Relaxed structures from a DFT study of these cases:
- Cu in place of one Al atom in the top plane of the Al/Ir-terminated IrAl(110) surface
- Cu in place of one Al atom 2.2 Å below the Al/Ir-terminated IrAl(110) surface
- Cu in place of one Al atom 4.4 Å below the Al/Ir-terminated IrAl(110) surface

They can include metastable forms, forms that only their symmetry keeps from distorting, and reference structures, such as a clean host or a free molecule. Many lattices were held, and may come from another functional. Learned potentials proposed many of the starting structures, and made any amorphous part.

A slab (23 Al, 1 Cu and 24 Ir atoms), relaxed in rev-vdW-DF2 with the first 16 atoms held:
48
Lattice="7.3646 0 0 -2.4549 6.9434 0 0 0 24.1" pbc="T T F"
Al 3.682 0 5.5
Ir 6.137 0.868 5.5
Al 1.227 1.736 5.5
Ir 3.682 2.604 5.5
Al -1.227 3.472 5.5
Ir 1.227 4.34 5.5
Al 3.682 5.207 5.5
Ir -1.227 6.075 5.5
Al 0 0 7.626
Ir 2.455 0.868 7.626
Al 4.91 1.736 7.626
Ir 0 2.604 7.626
Al 2.455 3.472 7.626
Ir 4.91 4.34 7.626
Al 0 5.207 7.626
Ir 2.455 6.075 7.626
Ir 6.136 0.868 9.749
Al 1.227 1.734 9.738
Al -1.228 3.471 9.739
Al 3.683 5.207 9.738
Ir -1.226 6.074 9.749
Al 1.227 6.942 9.739
Ir 3.682 2.603 9.75
Ir 1.227 4.339 9.751
Ir 2.451 0.862 11.853
Al 4.901 1.741 11.898
Ir -0.003 2.597 11.853
Al 2.455 3.47 11.89
Ir 4.914 4.344 11.853
Al 0.009 5.2 11.898
Ir 2.459 6.079 11.853
Al -2.454 6.942 11.895
Ir 6.133 0.872 13.941
Ir 3.681 2.605 13.944
Ir 1.231 4.337 13.944
Ir -1.221 6.071 13.941
Al 3.684 0 14.031
Al 1.233 1.742 14.027
Al -1.226 3.472 14.031
Al 3.679 5.2 14.027
Ir 2.429 0.846 16.01
Ir -0.01 2.571 16.01
Ir 4.925 4.375 16.011
Ir 2.484 6.1 16.01
Al 4.878 1.761 16.245
Al 0.036 5.185 16.245
Al 0.002 0.001 16.261
Cu 2.457 3.473 16.301

A slab (23 Al, 1 Cu and 24 Ir atoms), relaxed in rev-vdW-DF2 with the first 16 atoms held:
48
Lattice="7.3646 0 0 -2.4549 6.9434 0 0 0 24.1" pbc="T T F"
Al 3.682 0 5.5
Ir 6.137 0.868 5.5
Al 1.227 1.736 5.5
Ir 3.682 2.604 5.5
Al -1.227 3.472 5.5
Ir 1.227 4.34 5.5
Al 3.682 5.207 5.5
Ir -1.227 6.075 5.5
Al 0 0 7.626
Ir 2.455 0.868 7.626
Al 4.91 1.736 7.626
Ir 0 2.604 7.626
Al 2.455 3.472 7.626
Ir 4.91 4.34 7.626
Al 0 5.207 7.626
Ir 2.455 6.075 7.626
Al 3.682 -0.001 9.743
Ir 6.133 0.866 9.742
Al 1.225 1.737 9.745
Ir 3.682 2.599 9.742
Al -1.228 3.471 9.746
Ir 1.228 4.344 9.742
Al 3.684 5.206 9.745
Ir -1.223 6.077 9.742
Ir 2.464 0.861 11.849
Ir 0.016 2.592 11.841
Ir 4.894 4.351 11.841
Ir 2.447 6.081 11.85
Al 0 0 11.886
Al 4.923 1.754 11.91
Al 2.455 3.471 11.886
Al -0.013 5.189 11.91
Ir 6.143 0.859 13.944
Ir 3.673 2.606 13.944
Ir 1.238 4.338 13.944
Ir -1.233 6.085 13.944
Al 3.683 0 14.033
Al 1.231 1.734 14.022
Cu -1.227 3.472 13.981
Al 3.679 5.21 14.022
Ir 2.451 0.869 16.038
Ir 0.017 2.592 16.013
Ir 4.892 4.351 16.013
Ir 2.457 6.073 16.038
Al 4.917 1.747 16.212
Al -0.009 5.196 16.212
Al 7.364 0 16.282
Al 2.454 3.471 16.281

A slab (23 Al, 1 Cu and 24 Ir atoms), relaxed in rev-vdW-DF2 with the first 16 atoms held:
48
Lattice="7.3646 0 0 -2.4549 6.9434 0 0 0 24.1" pbc="T T F"
Al 3.682 0 5.5
Ir 6.137 0.868 5.5
Al 1.227 1.736 5.5
Ir 3.682 2.604 5.5
Al -1.227 3.472 5.5
Ir 1.227 4.34 5.5
Al 3.682 5.207 5.5
Ir -1.227 6.075 5.5
Al 0 0 7.626
Ir 2.455 0.868 7.626
Al 4.91 1.736 7.626
Ir 0 2.604 7.626
Al 2.455 3.472 7.626
Ir 4.91 4.34 7.626
Al 0 5.207 7.626
Ir 2.455 6.075 7.626
Ir 6.121 0.878 9.722
Ir 3.674 2.608 9.732
Al 6.136 3.47 9.746
Ir 1.235 4.333 9.732
Ir -1.213 6.063 9.721
Al 1.227 6.942 9.746
Al 1.212 1.714 9.767
Al 3.696 5.227 9.767
Ir 2.473 0.876 11.856
Al 4.923 1.723 11.883
Ir 0.002 2.624 11.856
Al 2.453 3.469 11.88
Ir 4.905 4.315 11.857
Al -0.016 5.216 11.883
Ir 2.433 6.062 11.856
Cu 4.908 6.941 11.856
Ir 6.12 0.874 13.955
Al 1.209 1.71 14.001
Ir 3.67 2.607 13.95
Al 6.134 3.468 14.021
Ir 1.235 4.329 13.95
Al 3.696 5.226 14.001
Ir -1.216 6.061 13.955
Al 1.225 6.939 14.021
Ir 2.455 0.87 16.021
Ir 0.003 2.604 16.021
Ir 4.9 4.33 16.022
Ir 2.449 6.064 16.022
Al 4.914 1.726 16.227
Al 2.452 3.467 16.25
Al -0.011 5.208 16.227
Al 4.907 6.939 16.236
